Relaxed surfaces of La29Se3As24Te4 (C2/m)

Miller indices refer to the conventional cell with roughly a = 79.0 Å, b = 4.4 Å, c = 10.7 Å, beta = 94.9°. A slab's termination, or an adsorbate's site, needn't be the most stable one. Unless it was free, the lattice is the bulk crystal's, which may come from another functional.

A (100) slab (24 As, 29 La, 3 Se and 4 Te atoms), relaxed in r2SCAN+rVV10:
60
Lattice="4.3944 0 0 0 10.7373 0 0 0 53.907" pbc="T T F"
Te 0 1.758 7.869
La 2.197 3.372 9.276
Se 2.197 8.981 9.619
Te 0 5.418 10.457
La 0 10.651 10.489
As 2.197 1.83 11.847
La 2.197 7.285 11.924
La 0 3.543 13.162
As 0 8.986 13.185
La 2.197 0.032 14.386
As 2.197 5.372 14.398
As 0 1.8 15.664
La 0 7.166 15.657
La 2.197 3.591 16.919
As 2.197 8.961 16.918
As 0 5.372 18.18
La 0 10.735 18.163
As 2.197 1.791 19.436
La 2.197 7.164 19.414
La 0 3.573 20.668
As 0 8.944 20.694
As 2.197 5.364 21.944
La 2.197 10.729 21.918
As 0 1.776 23.227
La 0 7.139 23.172
La 2.197 3.59 24.403
As 2.197 8.941 24.458
As 0 5.328 25.712
La 0 10.659 25.656
Se 2.197 1.766 26.954
La 2.197 7.135 26.954
As 0 8.942 28.195
La 0 3.61 28.251
As 2.197 5.328 29.449
La 2.197 10.679 29.504
As 0 1.756 30.68
La 0 7.13 30.735
La 2.197 3.54 31.989
As 2.197 8.905 31.963
As 0 5.325 33.213
La 0 10.696 33.239
As 2.197 1.74 34.471
La 2.197 7.105 34.493
La 0 3.534 35.744
As 0 8.898 35.727
As 2.197 5.308 36.989
La 2.197 10.678 36.989
As 0 1.732 38.243
La 0 7.103 38.25
La 2.197 3.5 39.521
As 2.197 8.897 39.509
As 0 5.283 40.722
La 0 10.726 40.745
La 2.197 6.984 41.983
As 2.197 1.702 42.06
La 0 3.618 43.418
Te 0 8.851 43.45
Se 2.197 5.288 44.288
La 2.197 0.16 44.631
Te 0 1.774 46.038

A (912) slab (96 As, 116 La, 12 Se and 16 Te atoms), relaxed in r2SCAN+rVV10:
240
Lattice="13.8756 0 0 -4.1384 43.1628 0 0 0 25.4243" pbc="T T F"
Se 6.562 12.939 6.88
Te 2.599 15.279 7.267
Te -1.388 16.838 7.789
La 1.48 18.209 7.831
Te 4.243 19.76 7.763
La 8.061 10.878 7.922
Te 10.971 12.339 7.857
La -0.009 13.732 7.881
As 0.099 21.088 7.998
La 7.096 21.246 8.043
As 9.816 22.589 8.027
As 5.595 23.949 8.037
As 1.423 25.314 8.038
As 11.147 26.661 8.048
As 1.23 10.959 8.116
La 4.075 12.396 8.072
Se 8.496 18.72 8.059
La 11.165 19.822 8.06
La 2.785 22.607 8.079
La -1.319 23.903 8.082
La 8.376 25.304 8.101
La 4.201 26.671 8.108
La 0.02 28.036 8.116
As 6.965 28.051 8.056
As 2.793 29.425 8.068
La 9.737 29.393 8.129
As -1.38 30.794 8.071
La 5.563 30.765 8.135
As 8.326 32.156 8.079
As 4.149 33.564 8.091
As -0.003 34.901 8.108
As 9.675 36.265 8.096
Se 5.506 37.624 8.094
As 1.375 38.97 8.129
As -2.818 40.362 8.138
As 6.878 41.712 8.14
As 2.685 1.304 8.172
La 9.621 1.338 8.23
La 5.445 2.717 8.236
As 12.389 2.679 8.182
As 8.22 4.043 8.201
As 4.039 5.419 8.203
La 10.985 5.434 8.238
As -0.109 6.776 8.226
As 9.599 8.137 8.188
La 2.642 8.213 8.235
As 5.373 9.447 8.188
La 1.386 32.132 8.154
La -2.789 33.508 8.156
La 6.953 34.84 8.187
La 2.697 36.235 8.152
La -1.427 37.638 8.194
La 8.34 39.033 8.206
La 4.093 40.432 8.22
La -0.058 41.762 8.208
As 2.713 43.102 8.156
La 9.653 43.132 8.22
La 1.293 4.073 8.25
La 6.816 6.811 8.268
La 12.428 9.492 8.256
Se 4.037 12.234 10.951
Te 0.011 14.008 10.996
La -1.454 16.834 10.988
Te 1.486 18.146 10.98
La 8.295 18.267 10.964
As 7.013 21.121 11.046
La 5.328 9.657 11.147
La 11.091 12.472 11.109
Te 9.641 15.342 11.118
La 4.327 19.691 11.077
As 11.176 19.65 11.064
La 0.04 21.113 11.062
As 2.824 22.468 11.066
La 9.779 22.485 11.095
As -1.333 23.857 11.077
La 5.595 23.871 11.088
La 1.431 25.248 11.108
As 8.373 25.239 11.097
As 4.194 26.629 11.107
La 11.136 26.618 11.108
As 0.026 28.003 11.118
La 6.967 27.991 11.119
La 2.793 29.364 11.126
As 9.732 29.377 11.125
La -1.379 30.735 11.133
As 5.56 30.751 11.133
La 8.327 32.106 11.146
La -0.063 34.845 11.126
La 2.677 1.335 11.23
As 9.615 1.323 11.23
As 5.447 2.703 11.238
La 12.39 2.703 11.239
La 8.21 4.086 11.246
La 9.632 8.206 11.242
As 12.359 9.663 11.244
Te 8.175 11.158 11.175
Se 5.646 17.15 11.249
As 1.385 32.151 11.157
La 4.177 33.45 11.155
As -2.78 33.499 11.165
As 6.905 34.883 11.155
Se 2.751 36.241 11.162
La 9.688 36.243 11.173
As -1.403 37.597 11.192
La 5.563 37.637 11.223
La 1.322 39.033 11.194
As 8.279 38.98 11.181
As 4.115 40.332 11.189
La -2.823 40.375 11.208
As -0.056 41.733 11.204
La 6.882 41.75 11.213
La 2.709 43.127 11.224
As 9.649 43.105 11.218
As 1.278 4.086 11.252
La 4.049 5.478 11.258
As 10.989 5.46 11.259
La -0.123 6.857 11.273
As 6.828 6.864 11.283
As 2.637 8.217 11.265
La 1.368 11.086 11.271
As 0.044 21.06 14.141
Se 1.225 10.774 14.175
Te -1.303 16.766 14.25
La 5.504 16.838 14.153
As 8.388 18.261 14.18
As 4.234 19.708 14.159
La 11.115 19.718 14.183
La 6.994 21.067 14.151
La 2.823 22.446 14.167
As 9.757 22.464 14.165
La -1.339 23.838 14.179
As 5.594 23.838 14.173
As 1.425 25.221 14.186
La 8.357 25.221 14.186
La 4.195 26.589 14.194
As 11.132 26.602 14.195
La 0.024 27.96 14.2
As 6.959 27.982 14.206
La 9.727 29.337 14.211
As 2.789 29.354 14.22
La 5.556 30.712 14.216
As -1.382 30.755 14.236
La 1.411 32.054 14.23
As 8.33 32.107 14.243
La -2.83 33.45 14.201
As 4.136 33.49 14.232
As 2.677 1.295 14.317
La 9.611 1.307 14.316
La 5.441 2.676 14.316
As 12.374 2.685 14.328
La 1.276 4.054 14.336
As 8.205 4.067 14.347
La 10.968 5.439 14.33
La 2.544 8.233 14.348
Te 11.106 12.582 14.306
La 9.656 15.452 14.315
La 1.544 18.267 14.277
Se -0.018 34.846 14.263
La 6.92 34.844 14.251
La 2.795 36.242 14.298
As 9.704 36.204 14.27
La -1.444 37.637 14.269
As 5.513 37.588 14.26
As 1.348 38.936 14.267
La 8.282 38.981 14.278
As -2.827 40.336 14.291
La 4.112 40.352 14.291
La -0.06 41.723 14.298
As 6.877 41.71 14.299
As 2.707 43.084 14.306
La 9.641 43.096 14.305
As 4.047 5.456 14.359
As -0.142 6.803 14.379
La 6.831 6.811 14.362
As 9.571 8.274 14.36
Te 5.385 9.778 14.445
La 8.325 11.091 14.436
Te 6.86 13.916 14.429
La 12.452 9.657 14.46
Se 2.835 15.691 14.474
La 8.319 18.432 17.169
As 1.498 18.477 17.236
La 4.23 19.711 17.189
As 11.148 19.787 17.236
La 0.056 21.113 17.156
As 6.981 21.148 17.199
As 2.832 22.505 17.222
La 9.762 22.49 17.186
As -1.349 23.882 17.223
La 5.579 23.851 17.174
La 1.427 25.207 17.189
As 8.358 25.245 17.242
La 11.126 26.587 17.195
La 6.955 27.955 17.205
La 2.791 29.325 17.216
La -1.36 30.655 17.205
La 8.268 32.054 17.218
La 4.16 33.449 17.231
La 9.655 36.247 17.237
La 2.67 1.253 17.316
La 12.371 2.62 17.323
La 8.191 4.021 17.343
La 4.086 5.317 17.345
As 5.642 16.965 17.309
As 4.187 26.62 17.252
As 0.02 27.985 17.269
As 9.73 29.375 17.284
As 5.551 30.725 17.287
As 1.358 32.117 17.296
Se -2.773 33.463 17.33
As 6.933 34.822 17.328
La 0.036 34.852 17.272
As 2.736 36.186 17.316
As -1.416 37.523 17.333
La 5.522 37.579 17.268
As 8.282 38.93 17.346
La 1.346 38.955 17.27
La -2.83 40.322 17.29
La 6.872 41.694 17.295
La 2.713 43.051 17.308
As 9.6 1.263 17.376
As 5.449 2.61 17.386
As 1.277 3.976 17.387
As 10.931 5.336 17.398
La -0.225 6.679 17.381
As 6.772 6.836 17.427
La 9.582 8.102 17.364
Se 12.251 9.204 17.365
La 2.796 15.528 17.352
As 4.113 40.293 17.353
As -0.06 41.662 17.356
As 9.643 43.036 17.368
La 6.881 14.193 17.543
La -1.19 17.046 17.503
La 5.391 9.715 17.593
Te 8.259 11.086 17.636
Te 9.776 15.585 17.568
Te 2.628 8.164 17.662
Te 4.273 12.645 18.157
Se 0.309 14.985 18.544

A (11 0 -1) slab (96 As, 116 La, 12 Se and 16 Te atoms), relaxed in r2SCAN+rVV10 with the first 120 atoms held:
240
Lattice="4.3944 0 0 0 136.0707 0 0 0 25.6603" pbc="T T F"
Se 2.197 32.37 10.931
La 0 26.023 11.106
As 2.197 93.976 11.128
As 2.197 6.324 11.246
La 0 8.536 11.247
As 2.197 10.694 11.222
La 0 12.893 11.221
As 2.197 15.058 11.196
La 0 17.256 11.191
As 2.197 19.424 11.183
La 0 21.62 11.166
As 2.197 23.806 11.155
As 2.197 28.179 11.195
La 0 30.5 11.152
As 2.197 72.204 11.24
As 2.197 76.537 11.208
La 0 78.747 11.239
As 2.197 80.913 11.204
La 0 83.103 11.213
As 2.197 85.279 11.182
La 0 87.459 11.181
As 2.197 89.647 11.161
La 0 91.82 11.181
La 0 96.085 11.172
La 0 100.769 11.162
Se 2.197 1.977 11.275
La 0 4.23 11.262
Te 2.197 36.989 11.274
Te 2.197 41.584 11.289
La 0 56.922 11.336
As 2.197 59.112 11.346
La 0 61.278 11.311
As 2.197 63.488 11.342
La 0 65.648 11.252
As 2.197 67.821 11.31
La 0 70.012 11.275
La 0 74.376 11.298
Te 2.197 98.44 11.26
Te 2.197 103.035 11.276
La 0 127.132 11.328
As 2.197 129.33 11.328
La 0 131.488 11.303
As 2.197 133.7 11.304
La 0 135.794 11.287
La 0 39.256 11.388
La 0 43.939 11.378
As 2.197 46.049 11.422
La 0 48.204 11.369
As 2.197 50.377 11.389
La 0 52.565 11.369
As 2.197 54.745 11.368
La 0 109.524 11.398
As 2.197 111.845 11.355
La 0 114.002 11.444
As 2.197 116.218 11.395
La 0 118.404 11.384
As 2.197 120.6 11.367
La 0 122.768 11.359
As 2.197 124.967 11.354
Se 2.197 107.654 11.619
Se 0 96.03 14.041
As 0 21.564 14.239
La 2.197 89.682 14.216
As 0 4.125 14.318
La 2.197 6.336 14.349
As 0 8.501 14.315
La 2.197 10.691 14.324
As 0 12.868 14.292
La 2.197 15.048 14.291
As 0 17.236 14.271
La 2.197 19.409 14.291
La 2.197 23.674 14.283
La 2.197 28.358 14.273
As 0 74.354 14.332
La 2.197 76.552 14.332
As 0 78.717 14.306
La 2.197 80.916 14.301
As 0 83.083 14.293
La 2.197 85.28 14.276
As 0 87.466 14.265
As 0 91.839 14.305
La 2.197 94.16 14.263
La 2.197 1.965 14.409
Te 0 26.029 14.371
Te 0 30.624 14.386
La 2.197 54.721 14.439
As 0 56.919 14.439
La 2.197 59.077 14.414
As 0 61.289 14.414
La 2.197 63.383 14.398
Se 0 65.636 14.385
La 2.197 67.89 14.373
As 0 69.983 14.356
La 2.197 72.196 14.357
Te 0 100.649 14.385
Te 0 105.244 14.4
La 2.197 120.581 14.447
La 2.197 124.937 14.422
La 2.197 129.308 14.362
As 0 131.48 14.42
La 2.197 133.672 14.385
As 0 135.863 14.351
La 2.197 37.113 14.508
As 0 39.434 14.466
As 0 43.807 14.505
La 2.197 45.993 14.495
As 0 48.189 14.478
La 2.197 50.357 14.469
As 0 52.556 14.465
La 2.197 102.915 14.498
La 2.197 107.599 14.488
As 0 109.708 14.532
La 2.197 111.864 14.48
As 0 114.037 14.499
La 2.197 116.224 14.48
As 0 118.405 14.478
As 0 122.771 14.456
As 0 127.147 14.452
La 2.197 41.591 14.555
Se 0 35.243 14.73
Se 0 104.159 6.955
Te 0 34.652 7.367
La 2.197 102.771 7.967
Te 0 114.133 8.038
As 0 17.22 8.133
As 0 21.589 8.114
As 0 25.944 8.093
As 0 30.254 8.065
La 2.197 32.356 8.095
Se 0 74.349 8.127
As 0 78.675 8.142
As 0 83.048 8.146
As 0 87.399 8.139
As 0 91.731 8.129
La 2.197 93.982 8.132
As 0 96.08 8.086
La 2.197 98.363 8.07
Te 0 109.596 8.142
As 0 4.107 8.228
La 2.197 6.336 8.249
As 0 8.473 8.182
La 2.197 10.69 8.231
As 0 12.846 8.158
La 2.197 15.044 8.204
La 2.197 19.399 8.185
La 2.197 23.753 8.152
La 2.197 28.11 8.167
La 2.197 36.918 8.177
Te 0 39.102 8.18
As 0 65.656 8.229
As 0 70.02 8.184
La 2.197 80.93 8.223
La 2.197 85.268 8.187
La 2.197 89.626 8.156
As 0 100.371 8.173
As 0 131.513 8.243
As 0 135.88 8.246
La 2.197 1.956 8.257
As 0 48.345 8.336
As 0 52.638 8.321
As 0 56.967 8.29
La 2.197 59.108 8.337
As 0 61.312 8.268
La 2.197 63.456 8.319
La 2.197 67.801 8.307
La 2.197 72.091 8.312
La 2.197 76.625 8.278
As 0 118.509 8.302
As 0 122.821 8.292
As 0 127.159 8.273
La 2.197 129.324 8.333
La 2.197 133.66 8.31
La 2.197 46.135 8.374
La 2.197 50.445 8.377
La 2.197 54.767 8.36
La 2.197 111.694 8.389
La 2.197 116.486 8.418
La 2.197 120.707 8.379
La 2.197 124.998 8.359
Se 0 44.24 8.475
Se 2.197 23.373 17.185
La 0 87.197 17.242
La 0 4.157 17.341
La 0 8.505 17.324
La 0 12.846 17.301
As 2.197 14.975 17.339
La 0 17.168 17.283
As 2.197 19.269 17.324
La 0 21.478 17.286
La 0 74.36 17.327
La 0 78.686 17.301
La 0 82.977 17.281
La 0 91.99 17.272
La 0 131.593 17.348
As 2.197 1.957 17.431
As 2.197 6.301 17.392
As 2.197 10.646 17.371
La 0 56.924 17.429
La 0 61.278 17.411
As 2.197 63.507 17.432
La 0 65.657 17.403
As 2.197 67.803 17.414
La 0 70.024 17.35
As 2.197 72.171 17.417
As 2.197 76.525 17.388
As 2.197 80.863 17.369
As 2.197 85.175 17.358
La 0 122.754 17.438
La 0 127.059 17.382
La 0 135.883 17.354
Te 2.197 28.511 17.481
La 0 30.695 17.484
La 0 39.503 17.493
La 0 43.86 17.509
As 2.197 46.024 17.547
La 0 48.214 17.475
As 2.197 50.393 17.528
La 0 52.569 17.457
As 2.197 54.767 17.503
As 2.197 59.141 17.478
Te 2.197 94.088 17.518
As 2.197 103.313 17.487
La 0 109.701 17.528
As 2.197 111.953 17.532
La 0 114.058 17.504
As 2.197 116.285 17.522
La 0 118.416 17.473
As 2.197 120.635 17.514
As 2.197 125.009 17.519
Se 2.197 129.335 17.533
As 2.197 133.664 17.476
La 0 35.257 17.565
As 2.197 37.359 17.595
As 2.197 41.669 17.567
Te 2.197 89.55 17.623
La 0 105.321 17.591
As 2.197 107.603 17.575
La 0 100.913 17.693
Te 2.197 32.961 18.293
Se 2.197 99.525 18.705

A (512) slab (96 As, 116 La, 12 Se and 16 Te atoms), relaxed in r2SCAN+rVV10:
240
Lattice="13.8756 0 0 4.1705 40.8669 0 0 0 31.7417" pbc="T T F"
Se 6.486 14.203 6.673
La 13.804 14.849 7.562
Te 10.976 13.834 7.72
La 4.146 13.575 8.072
La 8.061 12.431 8.167
As 15.126 12.443 8.176
As 5.401 11.025 8.697
La 12.372 11.076 8.767
As 9.587 9.827 8.87
La 2.642 9.761 8.974
As 13.763 8.466 9.149
La 6.843 8.463 9.216
As 4.053 7.123 9.357
La 10.982 7.145 9.403
La 1.29 5.803 9.636
As 8.233 5.78 9.572
La 5.455 4.472 9.832
As 12.392 4.457 9.773
As 2.69 3.099 9.985
La 9.63 3.128 10.041
As 6.859 1.754 10.185
La 13.796 1.792 10.248
Te 13.974 16.034 10.263
As 11.023 0.389 10.388
La 4.086 0.444 10.452
Te 9.648 17.507 10.55
As 5.495 39.932 10.599
La 12.407 40.004 10.673
Se 4.046 14.252 10.818
As 9.686 38.562 10.81
La 16.653 38.633 10.876
La 11.054 14.857 10.963
Se 13.817 37.231 10.986
La 6.884 37.262 11.082
As 4.11 35.896 11.201
Te 8.191 13.31 11.257
La 11.006 35.874 11.26
La 15.202 13.248 11.41
As 8.306 34.556 11.426
La 15.261 34.51 11.513
La 5.353 11.785 11.635
As 12.368 11.854 11.615
As 12.457 33.236 11.62
La 5.517 33.193 11.69
As 16.63 31.851 11.828
As 2.639 10.416 11.897
La 9.644 10.439 11.909
La 9.692 31.835 11.905
As 6.924 30.509 12.036
As 6.844 9.075 12.145
La 13.866 30.485 12.102
La 13.751 9.099 12.169
La 4.16 29.136 12.312
As 11.097 29.158 12.25
La 4.057 7.712 12.387
As 10.99 7.71 12.354
La 8.319 27.796 12.514
As 15.266 27.8 12.459
La 8.223 6.344 12.587
As 1.281 6.353 12.577
As 5.559 26.446 12.67
La 12.502 26.442 12.726
As 5.454 4.981 12.786
La 12.394 4.991 12.796
La 2.793 25.088 12.939
As 9.721 25.116 12.879
La 2.681 3.638 13.006
As 9.623 3.62 12.996
La 6.961 23.729 13.141
As 13.893 23.754 13.098
La 6.854 2.284 13.216
As 13.791 2.267 13.206
As 4.223 22.408 13.315
La 11.077 22.441 13.33
As 4.087 0.912 13.411
La 11.026 0.93 13.42
La 9.673 18.214 13.489
Te 12.555 19.614 13.536
As 8.334 21.043 13.53
La 15.386 21.057 13.548
La 5.489 40.444 13.63
As 12.428 40.396 13.616
La 5.564 19.674 13.784
La 9.633 39.119 13.829
As 16.592 39.065 13.821
Se 2.908 18.569 14.004
As 6.907 37.706 14.049
Te 11.09 15.304 14.115
Te 6.853 16.724 14.097
La 13.874 37.751 14.075
La 4.122 36.37 14.243
Se 11.06 36.365 14.232
Se 15.109 13.465 14.292
La 8.246 34.986 14.415
As 15.214 35.027 14.437
La 8.292 13.862 14.505
La 12.485 33.616 14.663
As 5.527 33.666 14.664
La 12.436 12.444 14.796
Te 5.417 12.476 14.813
As 9.581 11.032 14.937
As 9.693 32.336 14.869
La 16.632 32.292 14.864
La 2.57 11.002 14.978
La 6.925 30.939 15.066
As 13.865 30.952 15.066
La 6.849 9.571 15.213
As 13.742 9.576 15.203
As 4.157 29.601 15.276
La 11.097 29.583 15.276
As 4.058 8.225 15.419
La 10.979 8.222 15.393
As 8.328 28.245 15.486
La 15.27 28.226 15.488
As 8.224 6.838 15.621
La 1.284 6.854 15.628
La 5.558 26.875 15.694
As 12.497 26.882 15.696
La 5.452 5.477 15.831
As 12.383 5.49 15.831
As 2.798 25.508 15.91
La 9.728 25.52 15.91
As 2.683 4.115 16.046
La 9.623 4.122 16.047
La 13.896 24.143 16.114
As 6.956 24.159 16.12
As 6.852 2.752 16.256
La 13.786 2.771 16.254
La 4.201 22.775 16.348
As 11.122 22.772 16.323
La 4.083 1.415 16.465
As 11.023 1.396 16.466
La 8.331 21.426 16.528
As 15.314 21.421 16.538
As 1.315 0.045 16.676
La 8.255 0.058 16.675
As 5.599 19.965 16.805
La 12.61 19.996 16.763
Te 9.763 18.521 16.928
La 2.744 18.553 16.946
As 9.658 39.528 16.873
La 16.595 39.572 16.877
La 6.866 38.248 17.079
As 13.823 38.197 17.078
La 6.888 17.135 17.236
As 4.137 36.837 17.305
La 11.105 36.878 17.327
Se 13.947 17.532 17.45
Se 8.29 35.499 17.51
La 15.228 35.494 17.499
Te 8.327 14.273 17.644
Te 4.09 15.693 17.627
Se 12.272 12.428 17.738
La 5.476 34.113 17.666
As 12.444 34.158 17.692
La 9.717 32.745 17.913
As 16.635 32.799 17.92
La 9.616 11.323 17.957
La 13.861 31.42 18.111
As 6.923 31.468 18.125
La 13.67 9.94 18.193
As 6.846 9.954 18.211
Te 2.625 11.383 18.206
La 5.507 12.783 18.253
La 4.154 30.067 18.322
As 11.094 30.085 18.331
La 4.103 8.556 18.411
As 10.957 8.589 18.426
La 8.326 28.713 18.526
As 15.264 28.73 18.536
As 1.287 7.243 18.644
La 8.219 7.269 18.6
As 5.557 27.377 18.745
La 12.499 27.359 18.736
La 12.387 5.909 18.802
As 5.46 5.881 18.862
La 2.787 26.006 18.946
La 2.678 4.555 19.016
As 9.727 26.016 18.956
As 9.621 4.551 19.072
La 6.861 3.201 19.227
As 13.899 24.644 19.164
La 6.958 24.653 19.155
As 13.79 3.197 19.283
La 11.021 1.861 19.43
As 4.19 23.287 19.388
La 11.124 23.285 19.355
As 4.084 1.839 19.491
La 1.314 0.512 19.64
As 8.337 21.922 19.597
La 15.305 21.898 19.572
As 8.256 0.488 19.705
La 5.536 20.558 19.833
As 12.542 20.581 19.845
La 9.658 40.029 19.836
As 16.596 40.013 19.913
As 2.812 19.143 20.127
La 9.827 19.212 20.106
As 6.893 38.628 20.121
La 13.833 38.671 20.051
La 4.09 37.354 20.229
La 13.854 17.749 20.332
As 11.045 37.308 20.316
Te 6.989 17.687 20.484
La 8.344 35.99 20.481
As 15.24 35.968 20.541
La 12.466 34.602 20.659
La 4.126 16.14 20.779
Se 5.534 34.633 20.756
Se 11.135 16.745 20.924
La 16.574 33.231 20.865
As 9.664 33.302 20.932
La 6.943 31.86 21.069
As 13.856 31.932 21.143
Te 5.532 13.49 21.191
La 11.094 30.553 21.29
As 4.157 30.608 21.354
Te 15.082 14.963 21.479
La 15.26 29.205 21.494
As 8.321 29.243 21.556
La 5.55 27.869 21.7
As 12.49 27.898 21.757
La 9.726 26.525 21.909
As 2.788 26.54 21.968
La 13.89 25.194 22.106
As 6.948 25.217 22.17
La 4.199 23.852 22.338
As 11.127 23.874 22.384
La 8.338 22.534 22.525
As 15.293 22.531 22.593
La 12.538 21.236 22.767
As 5.593 21.17 22.872
La 2.809 19.921 22.974
As 9.779 19.972 23.044
La 7.119 18.566 23.575
As 13.93 18.554 23.565
La 11.034 17.422 23.669
Te 4.204 17.163 24.022
La 15.251 16.148 24.18
Se 8.694 16.794 25.068

A (512) slab (96 As, 116 La, 12 Se and 16 Te atoms), relaxed in r2SCAN+rVV10 with the first 144 atoms held:
240
Lattice="13.8756 0 0 4.1705 40.8669 0 0 0 31.7417" pbc="T T F"
La 13.797 9.133 12.037
As 6.923 30.49 12.047
La 13.859 30.469 12.039
As 6.884 9.12 12.055
As 11.043 7.749 12.266
La 4.109 7.757 12.271
La 4.154 29.108 12.263
As 11.09 29.128 12.266
As 1.324 6.395 12.479
La 8.263 6.393 12.479
La 8.31 27.754 12.475
As 15.251 27.767 12.482
As 5.496 5.024 12.7
La 12.437 5.037 12.707
As 5.547 26.397 12.703
La 12.484 26.398 12.702
La 2.717 3.684 12.919
As 9.657 3.664 12.915
La 2.763 25.035 12.911
As 9.704 25.043 12.916
La 6.888 2.323 13.143
As 13.824 2.301 13.135
La 6.95 23.658 13.144
As 13.863 23.672 13.127
La 11.051 22.33 13.317
As 4.11 0.946 13.352
La 11.051 0.968 13.361
As 4.175 22.345 13.374
As 8.339 20.891 13.566
La 15.349 20.966 13.647
As 12.449 40.425 13.567
La 5.516 40.474 13.584
La 5.465 19.499 13.69
Te 12.511 19.444 13.767
La 9.654 39.142 13.788
As 16.605 39.089 13.784
La 9.607 18.098 13.878
As 6.919 37.725 14.022
Te 6.837 16.591 14.058
Se 2.794 18.456 14.082
La 13.886 37.771 14.059
La 4.129 36.381 14.231
Se 11.067 36.381 14.231
Se 15.17 13.438 14.38
Te 11.127 15.303 14.403
La 8.248 34.991 14.402
As 15.215 35.037 14.44
La 8.357 13.796 14.584
Te 5.452 12.45 14.695
La 12.48 33.619 14.674
As 5.529 33.672 14.678
La 2.615 10.928 14.814
La 12.499 12.395 14.772
As 9.624 11.003 14.896
As 9.685 32.336 14.895
La 16.618 32.287 14.878
As 13.788 9.55 15.088
La 6.912 9.565 15.144
La 6.913 30.927 15.101
As 13.854 30.949 15.11
As 4.101 8.222 15.335
La 11.013 8.236 15.317
As 4.14 29.593 15.327
La 11.075 29.571 15.319
As 8.26 6.852 15.546
As 8.307 28.23 15.546
La 15.246 28.211 15.543
La 1.325 6.859 15.551
La 5.48 5.496 15.759
As 12.417 5.498 15.759
La 5.526 26.857 15.755
As 12.468 26.87 15.762
As 2.712 4.127 15.98
La 9.654 4.14 15.987
As 2.764 25.499 15.983
La 9.701 25.501 15.982
As 6.873 2.767 16.195
La 13.809 2.786 16.199
As 6.92 24.145 16.196
La 13.855 24.138 16.191
La 4.105 1.426 16.423
As 11.041 1.404 16.415
La 4.167 22.761 16.424
As 11.08 22.775 16.407
As 1.326 0.048 16.632
La 8.267 0.07 16.641
La 8.268 21.432 16.597
As 15.268 21.447 16.654
As 5.556 19.994 16.846
As 9.666 39.527 16.847
La 12.565 20.069 16.927
La 16.609 39.577 16.864
Te 9.728 18.547 17.047
La 2.681 18.602 16.97
La 6.871 38.245 17.068
As 13.822 38.192 17.064
La 6.823 17.201 17.158
Te 4.053 15.694 17.338
As 4.135 36.827 17.302
La 11.102 36.873 17.339
Se 13.886 17.559 17.362
Se 8.284 35.483 17.511
La 15.221 35.483 17.511
Se 12.386 12.541 17.66
Te 8.344 14.406 17.683
La 5.465 34.093 17.682
As 12.432 34.139 17.72
La 5.573 12.899 17.864
Te 2.669 11.553 17.975
La 9.696 32.721 17.954
As 16.621 32.774 17.958
La 13.707 10.031 18.094
La 9.716 11.498 18.052
As 6.841 10.106 18.176
As 6.901 31.439 18.175
La 13.834 31.39 18.158
La 4.129 8.667 18.424
As 11.005 8.652 18.368
La 4.129 30.029 18.381
As 11.07 30.051 18.39
As 1.317 7.325 18.615
La 8.23 7.339 18.597
La 8.292 28.674 18.599
As 15.232 28.696 18.607
As 5.476 5.954 18.826
La 12.418 5.962 18.831
As 5.523 27.333 18.826
La 12.463 27.313 18.823
La 2.696 4.599 19.039
As 9.633 4.6 19.039
La 2.743 25.96 19.035
As 9.685 25.973 19.042
La 6.871 3.243 19.267
As 13.804 3.23 19.26
La 6.917 24.604 19.262
As 13.856 24.602 19.263
As 4.09 1.869 19.475
La 11.026 1.889 19.479
As 4.137 23.248 19.476
La 11.071 23.24 19.471
La 1.321 0.528 19.703
As 8.257 0.507 19.695
As 8.296 21.877 19.687
La 15.259 21.864 19.704
Se 6.443 14.315 6.744
La 4.027 13.663 8.038
Te 10.959 13.987 8.027
La 8.126 12.585 8.154
As 1.36 12.355 8.467
As 5.439 11.088 8.63
La 12.489 11.292 8.654
As 9.629 9.873 8.834
La 2.683 9.81 8.86
La 6.893 8.542 9.103
As 13.779 8.486 9.079
As 4.109 7.115 9.289
La 11.03 7.232 9.291
As 8.27 5.806 9.491
La 1.323 5.853 9.534
La 5.5 4.503 9.743
As 12.423 4.472 9.703
As 2.72 3.109 9.918
La 9.668 3.169 9.962
As 6.889 1.758 10.128
La 13.824 1.821 10.181
As 11.046 0.395 10.341
La 4.111 0.463 10.397
As 5.514 39.934 10.561
La 12.432 40.017 10.627
Te 14.043 16.158 10.739
Te 9.87 17.684 10.688
La 12.633 18.669 10.732
Se 4.098 14.331 10.816
As 9.704 38.558 10.782
La 16.671 38.644 10.848
Se 13.829 37.224 10.975
La 11.172 14.661 11.075
La 6.897 37.265 11.062
As 4.117 35.885 11.196
La 11.015 35.873 11.26
La 1.428 13.221 11.391
Te 8.227 13.387 11.35
As 8.311 34.543 11.422
La 5.407 11.823 11.501
La 15.266 34.508 11.52
As 12.412 11.912 11.625
As 12.46 33.216 11.624
La 5.519 33.187 11.707
La 9.685 10.462 11.818
As 16.626 31.822 11.825
As 2.709 10.421 11.863
La 9.689 31.826 11.935
La 9.662 40.038 19.806
La 5.495 20.535 19.924
As 12.471 20.576 19.878
As 16.6 40.042 19.917
La 13.831 38.676 20.035
As 2.768 19.085 20.116
As 6.891 38.648 20.117
La 9.774 19.174 20.24
La 4.084 37.356 20.222
As 11.04 37.321 20.319
Te 6.953 17.61 20.391
La 13.753 17.776 20.351
La 8.336 35.991 20.481
As 15.234 35.978 20.546
La 4.008 16.336 20.667
La 12.454 34.599 20.68
Se 5.522 34.64 20.767
Se 11.082 16.666 20.926
La 16.556 33.22 20.894
La 2.547 12.328 21.009
Te 15.013 14.839 21.003
As 9.647 33.306 20.96
Te 5.311 13.313 21.054
La 6.918 31.847 21.115
As 13.836 31.93 21.181
La 11.07 30.534 21.344
As 4.134 30.602 21.401
As 8.291 29.239 21.613
La 15.231 29.176 21.56
La 5.512 27.828 21.78
As 12.461 27.888 21.824
As 2.757 26.525 22.039
La 9.68 26.494 21.999
La 13.857 25.144 22.207
As 6.91 25.191 22.251
La 4.15 23.765 22.451
As 11.071 23.882 22.453
La 8.287 22.455 22.639
As 15.277 22.511 22.663
As 5.552 21.124 22.907
La 12.497 21.187 22.881
La 2.691 19.705 23.087
As 9.741 19.909 23.112
As 13.82 18.642 23.275
La 7.054 18.412 23.588
Te 4.222 17.01 23.714
La 11.153 17.334 23.703
Se 8.737 16.682 24.998
